Relaxed surfaces of SrTi2O5 (Cmmm)

Miller indices refer to the conventional cell with roughly a = 3.8 Å, b = 12.5 Å, c = 3.9 Å. A slab's termination, or an adsorbate's site, needn't be the most stable one. Unless it was free, the lattice is the bulk crystal's, which may come from another functional.

A (101) slab (40 O, 8 Sr and 16 Ti atoms), relaxed in r2SCAN with the first 32 atoms held:
64
Lattice="5.4846 0 0 0 12.2382 0 0 0 27.7352" pbc="T T F"
O 2.663 0 11.812
Sr 5.405 0 11.812
Ti 2.663 1.944 11.812
O 2.663 3.98 11.812
O 5.405 4.342 11.812
O 5.405 7.897 11.812
O 2.663 8.258 11.812
Ti 2.663 10.294 11.812
O 3.994 1.778 13.182
O 1.252 2.139 13.182
Ti 1.252 4.175 13.182
O 1.252 6.119 13.182
Sr 3.994 6.119 13.182
Ti 1.252 8.063 13.182
O 1.252 10.099 13.182
O 3.994 10.461 13.182
Sr 2.583 0 14.553
O 5.325 0 14.553
Ti 5.325 1.944 14.553
O 5.325 3.98 14.553
O 2.583 4.342 14.553
O 2.583 7.897 14.553
O 5.325 8.258 14.553
Ti 5.325 10.294 14.553
O 1.172 1.778 15.923
O 3.914 2.139 15.923
Ti 3.914 4.175 15.923
Sr 1.172 6.119 15.923
O 3.914 6.119 15.923
Ti 3.914 8.063 15.923
O 3.914 10.099 15.923
O 1.172 10.461 15.923
O 1.726 1.813 7.644
O 4.984 11.272 8.168
Sr 2.816 0.109 8.853
Ti 1.33 2.883 8.915
O 5.395 4.135 9.042
O 5.217 8.196 9.046
O 2.636 4.145 9.166
Ti 5.461 10.04 9.248
Ti 4.121 3.955 10.331
Sr 1.257 5.874 10.269
O 1.421 10.551 10.256
O 1.367 1.706 10.365
O 4.006 2.087 10.458
O 3.799 6.176 10.476
O 4.06 10.093 10.487
Ti 4.161 7.911 10.557
O 2.517 8.264 17.248
Ti 2.416 10.446 17.178
O 2.571 4.032 17.277
O 2.778 12.182 17.259
Ti 2.456 2.164 17.404
O 5.21 4.413 17.37
Sr 5.32 0.245 17.467
O 5.156 7.807 17.479
Ti 1.116 8.317 18.487
O 3.941 1.974 18.569
O 1.182 1.984 18.693
O 1.359 10.162 18.689
Ti 5.247 3.236 18.82
Sr 3.761 6.01 18.882
O 1.593 7.085 19.567
O 4.851 4.306 20.091

A (010) slab (15 O, 3 Sr and 6 Ti atoms), relaxed in r2SCAN with the first 10 atoms held:
24
Lattice="3.8215 0 0 0 3.9342 0 0 0 31.9158" pbc="T T F"
O 0 0 11.978
O 0 1.967 13.819
Ti 0 0 14.014
O 1.911 0 14.18
O 0 0 15.958
Sr 1.911 1.967 15.958
O 1.911 0 17.735
Ti 0 0 17.902
O 0 1.967 18.097
O 0 0 19.938
O 1.911 1.967 7.778
O 0 0 7.973
Ti 0 1.967 7.966
Sr 1.911 0 9.729
O 0 1.967 9.817
O 1.911 1.967 11.57
Ti 0 1.967 11.784
Ti 0 1.967 20.132
O 1.911 1.967 20.346
O 0 1.967 22.098
Sr 1.911 0 22.187
O 0 0 23.942
Ti 0 1.967 23.95
O 1.911 1.967 24.137

A (130) slab (40 O, 8 Sr and 16 Ti atoms), relaxed in r2SCAN with the first 22 atoms held:
64
Lattice="7.643 0 0 0 8.501 0 0 0 26.7273" pbc="T T F"
O 0 2.865 11.879
O 3.821 2.865 11.879
O 0 5.77 11.948
O 3.821 5.77 11.948
O 0 0.174 12.017
O 3.821 0.174 12.017
O 1.911 7.049 13.182
O 5.732 7.049 13.182
Ti 0 7.169 13.297
Ti 3.821 7.169 13.297
Ti 0 1.64 13.43
Ti 3.821 1.64 13.43
Sr 1.911 4.405 13.364
Sr 5.732 4.405 13.364
O 1.911 1.76 13.546
O 5.732 1.76 13.546
O 0 0.134 14.711
O 3.821 0.134 14.711
O 0 3.039 14.78
O 3.821 3.039 14.78
O 0 5.944 14.848
O 3.821 5.944 14.848
O 5.732 7.37 7.284
O 1.911 7.136 7.356
Ti 0.024 7.18 7.889
Ti 3.798 7.18 7.889
Sr 5.732 1.653 8.077
O 3.836 0.091 8.923
O 7.628 0.091 8.923
O 3.865 5.93 9.141
O 7.6 5.93 9.141
O 3.937 2.931 9.266
O 7.528 2.931 9.266
O 1.911 1.23 10.407
O 5.732 1.191 10.356
Ti 3.832 4.412 10.426
Ti 7.632 4.412 10.426
Ti 0.061 1.523 10.495
Ti 3.76 1.523 10.495
O 1.911 4.539 10.558
O 5.732 4.561 10.618
Sr 1.911 7.166 10.681
Sr 5.732 7.187 10.693
Sr 1.911 1.622 16.034
Sr 5.732 1.643 16.046
O 1.911 4.248 16.109
O 5.732 4.27 16.169
Ti 3.883 7.286 16.232
Ti 7.582 7.286 16.232
Ti 0.01 4.397 16.301
Ti 3.811 4.397 16.301
O 5.732 7.579 16.321
O 1.911 7.618 16.371
O 0.115 5.879 17.461
O 3.706 5.879 17.461
O 0.043 2.879 17.586
O 3.778 2.879 17.586
O 0.015 0.217 17.804
O 3.807 0.217 17.804
Sr 1.911 7.156 18.651
Ti 3.845 1.629 18.838
Ti 7.619 1.629 18.838
O 1.911 1.439 19.443
O 5.732 1.673 19.371
